Computed properties of Hf5Tl2N3 (R-3m)

This crystal was built from Ti5In2N3 (R-3m; itself a constructed crystal) by replacing Ti by Hf, then replacing In by Tl.

The geometry is from r2SCAN (VASP, 520 eV cutoff) under symmetry constraints. Values from the machine-learned potential PET-OMat-S and vdW-DF2 (VASP) follow a separate relaxation.

Computing times, on virtual CPUs of a shared Intel Xeon server
Method | k-points | One run
r2SCAN (VASP) | 11×11×11 | 4.2 min on 16 CPUs
vdW-DF2 (VASP) | 11×11×11 | 3 min on 16 CPUs
PET-OMat-S | n/a | under 1 s on 1 CPU
One run is the wall time to compute the 10-atom cell from scratch, at fixed geometry with those k-points, plus any analysis of its bands, orbitals and charges, which differs between methods.

vdW-DF2 is the second nonlocal van der Waals functional, made for molecules. The density of states is a broadened average over interpolated bands, and can be 20% or more from the value at the Fermi level itself.

data_Hf5Tl2N3
_symmetry_space_group_name_H-M 'R-3m'
_symmetry_Int_Tables_number 166
_cell_length_a 3.222
_cell_length_b 3.222
_cell_length_c 52.512
_cell_angle_alpha 90
_cell_angle_beta 90
_cell_angle_gamma 120
loop_
_atom_site_label
_atom_site_fract_x
_atom_site_fract_y
_atom_site_fract_z
N1 0 0 0.5
N2 0 0 0.3575
Hf1 0 0 0
Hf2 0 0 0.1902
Hf3 0 0 0.2842
Tl1 0 0 0.096

Property | r2SCAN | PET-OMat-S | vdW-DF2
Formation energy (eV/atom) | −1.222 | −1.104 | −0.899
Volume per atom (Å³) | 15.73 | 16.07 | 17.12
Bulk modulus (GPa) | n/a | 151 | n/a
Density of states at E_F (states/eV per atom) | 0.35 | n/a | 0.38

It has no band gap in r2SCAN, and the states at the Fermi level are mainly Hf d.

At 0 K, PET-OMat-S finds no imaginary vibration in a supercell of 40 atoms.